Relaxed structures from a DFT study of Al on Hf's site in a stack of orthorhombic Hf0.5Zr0.5O2 between TiN(111) electrodes with 5.6 more O per nm²

They can include metastable forms and reference structures, such as a clean host or a free molecule. Learned potentials proposed many of the starting structures, and made any amorphous part.

A periodic cell (AlHf35N60O162Ti80Zr36), relaxed in r2SCAN:
374
Lattice="15.1531 0 0 0 10.5307 0 -0.4786 1.3889 25.1728" pbc="T T T"
Ti 1.687 2.525 0.028
Ti 4.629 2.597 0.013
Ti 7.661 2.565 0.009
Ti 9.144 5.142 0.036
Ti 12.259 5.312 -0.002
Ti 1.656 7.803 0.045
Ti 7.701 7.841 0.006
Ti 4.611 7.877 0.005
Ti 10.687 7.864 0.024
Ti 3.131 10.414 0.047
Ti 9.158 10.396 0.039
Ti 3.168 5.173 0.069
N 13.737 0.883 1.046
N 12.212 3.502 0.988
N 1.625 0.81 1.133
N 4.646 0.83 1.119
N 7.661 0.823 1.124
N 10.684 0.831 1.089
N 0.144 3.471 1.074
N 6.153 3.475 1.111
N 1.61 6.068 1.121
N 4.65 6.118 1.14
N 7.661 6.089 1.123
N 10.709 6.074 1.073
N 13.747 6.137 1.104
N 0.099 8.742 1.084
N 6.162 8.74 1.102
N 12.229 8.769 1.084
N 3.148 3.44 1.163
N 9.155 3.429 1.156
N 3.134 8.703 1.167
N 9.185 8.696 1.158
Ti 12.236 1.742 2.25
Ti 13.746 4.362 2.239
Ti 0.08 1.708 2.274
Ti 3.125 1.7 2.308
Ti 6.155 1.712 2.304
Ti 9.191 1.708 2.293
Ti 1.616 4.339 2.289
Ti 4.658 4.34 2.321
Ti 7.659 4.333 2.318
Ti 10.696 4.336 2.263
Ti 0.082 6.981 2.291
Ti 3.156 6.98 2.325
Ti 6.152 6.98 2.299
Ti 9.189 6.983 2.3
Ti 12.234 7.004 2.297
Ti 1.617 9.609 2.292
Ti 4.648 9.603 2.312
Ti 7.673 9.604 2.32
Ti 10.699 9.618 2.29
Ti 13.735 9.649 2.272
N 1.606 2.591 3.532
N 10.71 2.606 3.523
N 13.733 2.609 3.504
N 0.09 5.228 3.527
N 9.189 5.222 3.541
N 12.225 5.239 3.509
N 1.599 7.86 3.538
N 10.713 7.88 3.534
N 13.734 7.883 3.524
N 0.085 10.501 3.536
N 12.221 10.524 3.52
N 4.647 2.577 3.558
N 7.673 2.58 3.556
N 3.126 5.22 3.554
N 6.156 5.213 3.561
N 4.653 7.855 3.566
N 7.675 7.855 3.559
N 3.131 10.485 3.555
N 6.16 10.478 3.563
N 9.189 10.496 3.557
Ti 1.597 0.849 4.782
Ti 4.654 0.835 4.812
Ti 7.669 0.834 4.812
Ti 10.709 0.875 4.806
Ti 13.722 0.861 4.775
Ti 6.161 3.435 4.812
Ti 0.089 3.471 4.769
Ti 3.127 3.462 4.788
Ti 9.191 3.477 4.787
Ti 12.229 3.492 4.756
Ti 1.6 6.112 4.782
Ti 4.644 6.1 4.805
Ti 7.665 6.102 4.795
Ti 10.701 6.138 4.775
Ti 13.736 6.126 4.769
Ti 0.085 8.739 4.786
Ti 3.12 8.731 4.79
Ti 6.166 8.71 4.815
Ti 9.187 8.744 4.8
Ti 12.234 8.769 4.779
N 3.13 1.733 5.943
N 3.129 7.004 5.947
N 12.216 7.035 5.928
N 0.1 1.731 5.97
N 6.151 1.669 6.021
N 9.203 1.747 5.978
N 12.211 1.772 5.958
N 4.629 4.325 5.983
N 7.667 4.318 5.991
N 13.741 4.348 5.958
N 1.597 4.364 5.958
N 10.712 4.403 5.958
N 6.15 6.942 6.003
N 0.1 6.999 5.974
N 9.204 7.008 5.958
N 1.598 9.633 5.966
N 4.634 9.593 5.984
N 7.691 9.589 6.021
N 13.715 9.63 5.995
N 10.709 9.69 5.974
Ti 1.662 2.61 7.037
Ti 3.098 5.274 7.041
Ti 9.173 5.27 7.048
Ti 12.232 5.293 7.014
Ti 1.663 7.871 7.04
Ti 10.718 7.946 7.03
Ti 3.104 10.536 7.046
Ti 7.676 2.55 7.082
Ti 4.618 2.589 7.083
Ti 13.722 2.59 7.063
Ti 10.709 2.666 7.087
Ti 6.149 5.176 7.083
Ti 0.086 5.263 7.058
Ti 7.672 7.793 7.092
Ti 13.715 7.846 7.074
Ti 4.631 7.86 7.086
Ti 6.155 10.415 7.109
Ti 0.084 10.527 7.055
Ti 9.196 10.562 7.103
Ti 12.203 10.584 7.093
O 10.755 6.217 8.222
O 1.595 0.88 8.316
O 3.135 3.532 8.27
O 9.155 3.546 8.264
O 12.291 3.635 8.251
O 1.603 6.142 8.32
O 3.137 8.797 8.272
O 10.709 1.067 8.435
O 9.214 8.728 8.354
O 12.238 8.821 8.351
O 4.528 0.668 8.531
O 6.299 3.269 8.518
O 4.536 5.944 8.517
O 7.47 5.96 8.488
O 6.251 8.558 8.462
O 7.553 0.684 8.56
O 13.899 0.778 8.564
O -0.073 3.406 8.553
O 13.926 6.049 8.57
O -0.087 8.684 8.57
Hf 5.882 1.559 9.827
Hf 0.497 1.763 9.782
Hf 13.406 4.272 9.821
Hf 5.914 6.848 9.831
Hf 0.473 7.004 9.796
Hf 13.477 9.589 9.808
Hf 8.128 4.159 9.903
Hf 8.185 9.531 9.929
Hf 3.333 4.565 10.023
Hf 3.347 9.809 10.036
Al 10.763 1.615 10.141
Hf 10.752 6.96 10.057
O 9.304 5.685 10.487
O 1.873 3.138 10.645
O 1.898 8.391 10.64
O 12.137 2.789 10.687
O 12.056 5.536 10.719
O 4.611 3.114 10.764
O 4.658 8.39 10.791
O 12.003 10.845 10.817
O 9.661 2.943 10.925
O 1.929 5.857 10.87
O 7.264 7.948 10.862
O 12.171 8.252 10.9
O 9.475 10.979 10.949
O 1.943 11.122 10.863
O 7.112 2.726 10.98
O 6.81 5.352 10.982
O 6.838 10.623 10.998
O 14.599 5.75 11.142
O 9.599 8.452 11.057
O 14.604 11.011 11.096
O 4.501 0.631 11.234
O 14.568 3.148 11.215
O 4.492 5.897 11.223
O 14.6 8.395 11.198
Zr 13.213 1.777 12.149
Zr 3.121 2.068 12.09
Zr 3.131 7.327 12.096
Zr 10.902 9.651 12.131
Zr 10.655 4.448 12.239
Zr 0.952 4.496 12.187
Zr 13.229 7 12.235
Zr 0.959 9.751 12.165
Zr 8.278 1.707 12.294
Zr 8.374 6.748 12.27
Zr 5.553 4.293 12.396
O 10.455 6.519 12.397
Zr 5.536 9.577 12.43
O 11.87 2.983 13.313
O 1.69 3.002 13.444
O 12.423 5.527 13.377
O 2.178 5.786 13.445
O 1.682 8.274 13.447
O 6.865 8.302 13.43
O 11.941 8.354 13.419
O 12.243 10.902 13.393
O 6.855 2.997 13.48
O 7.111 5.661 13.527
O 7.106 10.933 13.478
O 2.15 11.042 13.457
O 4.338 2.587 13.701
O 4.342 7.864 13.712
O 9.736 10.38 13.697
O -0.249 10.315 13.838
O 9.298 2.43 13.901
O 14.252 2.374 13.892
O -0.173 5.018 13.919
O 14.262 7.631 13.921
O 4.757 5.174 14.066
O 9.149 7.678 14.115
O 4.738 10.443 14.093
O 10.076 4.883 14.328
Hf 13.259 4.104 14.64
Hf 10.919 6.746 14.59
Hf 0.777 1.496 14.722
Hf 10.944 1.496 14.671
Hf 3.092 4.165 14.656
Hf 8.206 4.161 14.662
Hf 0.801 6.754 14.732
Hf 5.887 6.826 14.746
Hf 3.068 9.431 14.671
Hf 8.15 9.405 14.697
Hf 13.273 9.408 14.688
Hf 5.87 1.555 14.76
O 11.908 2.894 15.872
O 12.322 5.565 15.887
O 11.893 8.178 15.898
O 12.245 10.791 15.925
O 1.806 2.879 15.963
O 6.849 2.929 15.998
O 2.152 5.511 15.976
O 7.221 5.559 15.992
O 1.817 8.145 15.972
O 6.832 8.206 16.005
O 2.119 10.775 15.99
O 7.177 10.82 15.986
O 9.869 1.007 16.382
O 4.185 3.638 16.399
O 14.281 3.625 16.428
O 4.173 8.91 16.41
O 14.299 8.901 16.41
O -0.256 0.976 16.455
O 4.82 1.055 16.525
O 9.178 3.619 16.499
O -0.203 6.268 16.483
O 4.839 6.319 16.5
O 9.939 6.361 16.485
O 9.184 8.965 16.468
Zr 10.858 4.552 17.103
Zr 13.247 1.881 17.219
Zr 13.244 7.145 17.169
Zr 10.856 9.767 17.218
Zr 3.16 1.904 17.298
Zr 8.225 1.886 17.26
Zr 0.76 4.51 17.265
Zr 5.824 4.531 17.261
Zr 3.182 7.159 17.288
Zr 8.253 7.153 17.255
Zr 0.757 9.777 17.306
Zr 5.803 9.791 17.272
O 11.857 3.167 18.429
O 12.244 5.799 18.423
O 7.182 5.848 18.55
O 11.896 8.425 18.464
O 7.17 11.094 18.547
O 12.227 11.072 18.516
O 1.798 3.215 18.577
O 6.845 3.215 18.586
O 2.127 5.838 18.571
O 1.82 8.479 18.581
O 6.836 8.476 18.599
O 2.106 11.119 18.591
O 14.29 2.499 18.928
O 9.84 5.121 18.876
O 14.3 7.811 18.92
O 4.183 2.544 19.034
O 9.212 2.483 19.012
O -0.277 5.147 18.979
O 4.76 5.158 18.994
O 4.203 7.81 19.02
O 9.245 7.79 18.977
O -0.273 10.411 19.031
O 4.755 10.427 19.006
O 9.832 10.394 18.954
Hf 13.175 4.233 19.679
Hf 10.929 6.851 19.696
Hf 0.737 1.636 19.827
Hf 5.849 1.622 19.782
Hf 10.882 1.611 19.753
Hf 3.125 4.263 19.84
Hf 8.259 4.261 19.789
Hf 0.73 6.884 19.764
Hf 5.858 6.883 19.794
Hf 3.156 9.513 19.846
Hf 8.216 9.492 19.813
Hf 13.197 9.48 19.758
O 12.209 5.57 20.937
O 11.864 2.947 21.017
O 11.838 8.215 21.027
O 7.14 5.535 21.094
O 7.149 10.814 21.087
O 12.22 10.89 21.124
O 1.72 2.948 21.17
O 6.782 2.94 21.204
O 2.098 5.593 21.171
O 9.731 6.201 21.243
O 1.699 8.223 21.173
O 6.822 8.176 21.232
O 2.144 10.847 21.181
O 14.232 3.613 21.333
O 4.744 6.25 21.418
O -0.323 6.32 21.405
O 14.184 8.935 21.427
O 4.778 11.518 21.435
O 9.758 11.476 21.379
O 9.252 3.581 21.453
O 9.251 8.834 21.487
O -0.298 11.519 21.524
O 4.141 3.611 21.55
O 4.147 8.845 21.557
Zr 8.231 1.891 22.242
Zr 10.836 9.79 22.228
Zr 3.176 1.897 22.284
Zr 13.287 2.045 22.329
Zr 10.855 4.661 22.278
Zr 8.275 7.021 22.313
Zr 3.143 7.085 22.325
Zr 0.623 9.768 22.269
Zr 5.712 4.649 22.378
Zr 0.482 4.668 22.357
Zr 5.724 9.876 22.37
Zr 13.276 7.205 22.49
O 11.71 6.226 23.311
O 14.061 5.458 23.594
O 11.803 3.2 23.722
O 9.492 5.39 23.73
O -0.333 3.006 23.819
O 6.967 5.824 23.774
O -0.301 8.402 23.827
O 11.792 8.731 23.767
O 7.138 11.025 23.783
O 5.669 3.203 23.917
O 1.422 5.718 23.909
O 4.173 5.739 23.867
O 5.671 8.491 23.941
O 1.176 10.914 23.935
O 10.181 10.918 23.94
O 4.162 10.997 23.869
O 13.266 11.152 23.884
O 8.611 2.892 23.987
O 2.681 2.995 23.964
O 8.662 8.225 23.98
O 2.662 8.301 23.951
Ti 10.122 3.963 25.147
Ti 13.342 4.037 25.068
Ti -0.392 6.632 25.099
Ti 13.266 9.279 25.114
Ti -0.34 11.902 25.146
Ti 11.727 11.913 25.14
Ti 5.638 6.632 25.166
Ti 5.669 11.89 25.152

A periodic cell (AlHf35N60O162Ti80Zr36), relaxed in r2SCAN:
374
Lattice="15.1531 0 0 0 10.5307 0 -0.4786 1.3889 25.1728" pbc="T T T"
Ti 1.698 2.497 0.023
Ti 7.683 2.526 0.018
Ti 10.632 2.523 -0.002
Ti 4.654 2.567 0.011
Ti 9.165 5.093 0.041
Ti 12.271 5.252 0.015
Ti 1.669 7.776 0.04
Ti 4.638 7.843 0.006
Ti 7.716 7.804 0.01
Ti 10.714 7.822 0.031
Ti 3.158 10.375 0.041
Ti 9.176 10.354 0.045
Ti 3.192 5.129 0.064
N 12.231 3.461 1.006
N 1.647 0.773 1.124
N 4.667 0.793 1.114
N 7.684 0.784 1.133
N 10.699 0.779 1.107
N 13.754 0.846 1.052
N 0.161 3.442 1.075
N 6.177 3.44 1.111
N 1.635 6.034 1.113
N 7.685 6.049 1.129
N 10.726 6.021 1.081
N 4.673 6.079 1.136
N 13.759 6.095 1.105
N 0.113 8.709 1.079
N 6.185 8.702 1.105
N 12.247 8.729 1.091
N 3.169 3.406 1.158
N 9.175 3.382 1.17
N 3.151 8.667 1.16
N 9.208 8.651 1.163
Ti 0.102 1.674 2.27
Ti 3.144 1.668 2.296
Ti 6.173 1.675 2.301
Ti 9.21 1.664 2.311
Ti 12.251 1.7 2.261
Ti 1.636 4.3 2.287
Ti 4.681 4.297 2.32
Ti 7.681 4.287 2.331
Ti 10.712 4.286 2.286
Ti 13.765 4.318 2.252
Ti 0.096 6.944 2.281
Ti 3.18 6.949 2.321
Ti 6.18 6.939 2.307
Ti 9.205 6.938 2.308
Ti 12.253 6.963 2.296
Ti 1.637 9.57 2.287
Ti 4.665 9.56 2.304
Ti 7.696 9.558 2.328
Ti 10.719 9.574 2.306
Ti 13.752 9.601 2.274
N 1.624 2.551 3.525
N 10.724 2.551 3.55
N 13.749 2.566 3.512
N 0.109 5.192 3.521
N 3.146 5.184 3.545
N 12.244 5.189 3.517
N 1.618 7.816 3.53
N 10.729 7.822 3.547
N 13.75 7.837 3.525
N 3.147 10.446 3.541
N 0.104 10.461 3.522
N 12.237 10.477 3.526
N 4.663 2.537 3.554
N 7.693 2.534 3.573
N 6.177 5.173 3.567
N 9.204 5.168 3.558
N 4.678 7.81 3.569
N 7.697 7.801 3.568
N 6.179 10.433 3.556
N 9.211 10.446 3.569
Ti 1.612 0.805 4.766
Ti 4.662 0.781 4.795
Ti 7.674 0.78 4.809
Ti 10.732 0.816 4.813
Ti 13.748 0.812 4.763
Ti 0.107 3.438 4.762
Ti 3.14 3.426 4.786
Ti 6.173 3.405 4.803
Ti 9.214 3.421 4.832
Ti 12.236 3.43 4.786
Ti 4.651 6.033 4.799
Ti 7.679 6.048 4.824
Ti 1.617 6.072 4.772
Ti 10.723 6.082 4.766
Ti 13.762 6.072 4.764
Ti 0.102 8.708 4.776
Ti 3.144 8.694 4.789
Ti 6.187 8.67 4.802
Ti 9.205 8.691 4.815
Ti 12.236 8.716 4.786
N 3.136 1.689 5.943
N 1.618 4.33 5.934
N 3.149 6.965 5.95
N 1.621 9.587 5.935
N 6.144 1.621 6.012
N 0.122 1.679 5.962
N 9.219 1.681 6.04
N 12.232 1.716 5.992
N 4.631 4.292 5.965
N 7.687 4.276 6.012
N 10.736 4.334 5.96
N 13.762 4.317 5.957
N 0.12 6.946 5.971
N 6.183 6.891 6.049
N 9.211 6.907 5.974
N 12.238 6.973 5.95
N 4.641 9.554 5.97
N 7.711 9.553 5.986
N 10.72 9.62 6.018
N 13.748 9.595 5.961
Ti 1.657 2.593 7.036
Ti 3.106 5.225 7.037
Ti 12.216 5.206 7.016
Ti 1.666 7.846 7.04
Ti 3.101 10.481 7.03
Ti 12.274 10.493 7.041
Ti 7.639 2.513 7.105
Ti 4.625 2.583 7.072
Ti 13.767 2.569 7.069
Ti 6.14 5.05 7.118
Ti 0.133 5.189 7.064
Ti 9.248 5.158 7.08
Ti 4.652 7.832 7.078
Ti 7.752 7.8 7.137
Ti 10.708 7.82 7.064
Ti 13.753 7.847 7.057
Ti 6.162 10.343 7.084
Ti 0.129 10.459 7.055
Ti 9.193 10.491 7.098
Ti 10.757 2.634 7.195
O 1.617 0.846 8.304
O 3.131 3.497 8.274
O 12.383 3.611 8.296
O 1.615 6.122 8.319
O 10.856 6.079 8.266
O 3.146 8.759 8.27
O 12.292 8.777 8.331
O 6.165 3.219 8.435
O 9.129 3.512 8.361
O 4.504 0.619 8.521
O 7.353 0.73 8.501
O 13.978 0.774 8.522
O 0.019 3.399 8.477
O 7.401 5.842 8.531
O 4.508 5.901 8.522
O 6.286 8.515 8.512
O -0.027 8.679 8.521
O 14.002 6.073 8.563
O 9.154 7.866 8.668
O 9.739 10.268 9.034
Al 10.702 1.109 9.591
Hf 8.013 9.396 9.652
Hf 5.887 1.533 9.826
Hf 0.506 1.78 9.771
Hf 13.397 4.418 9.844
Hf 0.471 7.013 9.796
Hf 13.489 9.641 9.78
Hf 5.879 6.775 9.866
Hf 8.141 4.242 9.981
Hf 3.318 4.569 10.016
Hf 10.57 7.172 9.992
Hf 3.339 9.831 10.009
O 1.857 8.432 10.645
O 12.115 10.986 10.649
O 1.87 3.164 10.66
O 9.24 5.829 10.709
O 12.082 5.789 10.658
O 7.227 2.609 10.833
O 4.609 3.125 10.791
O 4.628 8.411 10.773
O 1.96 0.63 10.853
O 12.042 3.267 10.938
O 6.647 5.183 10.912
O 1.914 5.875 10.861
O 12.031 8.464 10.858
O 7.169 7.854 10.954
O 6.947 10.575 10.992
O 14.558 3.173 11.103
O 14.525 8.426 11.149
O 14.611 11.073 11.118
O 4.534 0.632 11.234
O 14.583 5.811 11.192
O 4.434 5.932 11.248
O 9.411 8.719 11.223
O 9.842 0.998 11.269
O 9.244 3.564 11.652
Zr 13.098 1.943 12.083
Zr 3.115 2.096 12.09
Zr 10.862 4.636 12.13
Zr 3.104 7.381 12.09
Zr 10.893 9.858 12.089
Zr 0.926 4.541 12.189
Zr 13.075 7.154 12.172
Zr 0.94 9.808 12.154
Zr 8.317 1.734 12.34
Zr 5.473 4.333 12.419
O 10.608 6.783 12.359
Zr 8.443 7.077 12.396
Zr 5.562 9.605 12.394
O 12.218 11.048 13.347
O 1.681 3.042 13.435
O 6.849 3.112 13.44
O 11.789 3.1 13.41
O 12.446 5.604 13.388
O 2.148 5.841 13.435
O 7.157 5.755 13.421
O 1.675 8.33 13.448
O 11.947 8.517 13.435
O 2.132 11.09 13.441
O 6.939 8.399 13.459
O 7.075 11.011 13.5
O 4.324 2.643 13.714
O 4.376 7.919 13.678
O 14.224 2.445 13.822
O 9.732 10.459 13.771
O 14.232 7.687 13.894
O -0.245 10.363 13.855
O -0.161 5.038 13.962
O 9.835 5.094 14.002
O 9.163 2.437 14.12
O 4.746 5.237 14.098
O 4.732 10.49 14.063
O 9.197 7.815 14.189
Hf 10.94 6.829 14.589
Hf 0.742 1.552 14.692
Hf 5.842 1.615 14.747
Hf 10.901 1.579 14.698
Hf 3.057 4.226 14.654
Hf 8.157 4.208 14.706
Hf 13.261 4.151 14.663
Hf 0.747 6.818 14.709
Hf 5.901 6.878 14.723
Hf 3.064 9.489 14.651
Hf 13.276 9.493 14.689
Hf 8.157 9.535 14.755
O 11.889 2.951 15.926
O 12.245 5.592 15.872
O 11.872 8.228 15.913
O 12.22 10.848 15.914
O 1.774 2.938 15.951
O 6.805 2.993 16
O 2.136 5.577 15.973
O 7.185 5.614 15.963
O 1.788 8.203 15.965
O 6.819 8.261 16.007
O 2.105 10.838 15.967
O 7.159 10.898 16.012
O -0.281 1.02 16.431
O 4.145 3.693 16.407
O 14.263 3.662 16.438
O 9.896 6.371 16.435
O 14.276 8.943 16.419
O 4.15 8.962 16.4
O 4.796 1.099 16.507
O 9.871 1.068 16.465
O 9.163 3.716 16.498
O -0.243 6.307 16.471
O 4.831 6.383 16.49
O 9.154 9.034 16.536
Zr 13.232 1.918 17.23
Zr 10.853 4.591 17.165
Zr 13.226 7.196 17.177
Zr 10.853 9.823 17.239
Zr 3.134 1.949 17.278
Zr 8.199 1.948 17.261
Zr 0.754 4.559 17.252
Zr 5.785 4.584 17.255
Zr 3.156 7.205 17.265
Zr 8.243 7.202 17.254
Zr 0.755 9.822 17.281
Zr 5.781 9.833 17.271
O 12.225 5.842 18.427
O 11.848 3.205 18.469
O 7.164 5.886 18.53
O 11.878 8.464 18.479
O 12.216 11.11 18.522
O 1.779 3.251 18.567
O 6.826 3.257 18.577
O 2.111 5.875 18.562
O 1.799 8.516 18.573
O 6.815 8.517 18.596
O 7.167 11.139 18.551
O 2.093 11.153 18.574
O 14.278 2.527 18.934
O 9.821 5.167 18.905
O 14.279 7.836 18.923
O 9.201 2.524 19.011
O 4.166 2.575 19.023
O -0.29 5.178 18.974
O 4.741 5.194 18.988
O 4.184 7.843 19.009
O 9.221 7.809 18.994
O -0.287 10.441 19.015
O 9.84 10.415 19.007
O 4.743 10.461 18.999
Hf 13.175 4.264 19.699
Hf 10.912 6.888 19.724
Hf 10.866 1.644 19.769
Hf 0.724 1.658 19.818
Hf 5.833 1.657 19.778
Hf 3.111 4.29 19.831
Hf 8.228 4.29 19.797
Hf 0.716 6.913 19.76
Hf 5.841 6.918 19.78
Hf 3.146 9.539 19.835
Hf 8.196 9.527 19.814
Hf 13.19 9.513 19.761
O 12.193 5.592 20.941
O 11.854 2.97 21.041
O 11.831 8.241 21.036
O 7.121 5.569 21.082
O 7.13 10.845 21.091
O 12.215 10.916 21.129
O 1.713 2.971 21.162
O 6.774 2.974 21.187
O 2.087 5.616 21.163
O 1.696 8.243 21.17
O 6.813 8.206 21.215
O 2.133 10.867 21.167
O 14.225 3.623 21.339
O 9.726 6.242 21.293
O -0.334 6.335 21.401
O 4.741 6.277 21.412
O 14.178 8.951 21.423
O 4.766 11.549 21.428
O 9.757 11.522 21.413
O 4.132 3.638 21.541
O 9.231 3.617 21.458
O 4.14 8.87 21.548
O 9.227 8.877 21.497
O -0.301 11.533 21.516
Zr 8.211 1.917 22.243
Zr 10.833 9.809 22.232
Zr 3.164 1.921 22.264
Zr 13.281 2.051 22.34
Zr 10.852 4.666 22.294
Zr 3.144 7.107 22.308
Zr 8.24 7.076 22.295
Zr 0.616 9.786 22.26
Zr 0.474 4.686 22.351
Zr 5.702 4.672 22.388
Zr 5.704 9.911 22.392
Zr 13.271 7.227 22.501
O 11.713 6.241 23.315
O 14.058 5.455 23.594
O 11.814 3.182 23.735
O 11.818 8.745 23.745
O -0.322 2.994 23.82
O 9.548 5.325 23.788
O 7.005 5.814 23.763
O -0.289 8.382 23.818
O 7.157 11.005 23.785
O 5.697 3.185 23.904
O 1.431 5.691 23.911
O 4.201 5.711 23.856
O 5.695 8.466 23.927
O 1.193 10.894 23.93
O 4.198 10.958 23.858
O 13.284 11.139 23.88
O 8.633 2.855 24.001
O 2.704 2.967 23.968
O 8.691 8.187 23.991
O 2.688 8.27 23.96
O 10.199 10.887 23.962
Ti 13.36 4.003 25.076
Ti -0.375 6.603 25.101
Ti 13.28 9.24 25.112
Ti -0.325 11.873 25.144
Ti 5.668 6.599 25.168
Ti 5.695 11.856 25.155
Ti 11.743 11.874 25.15
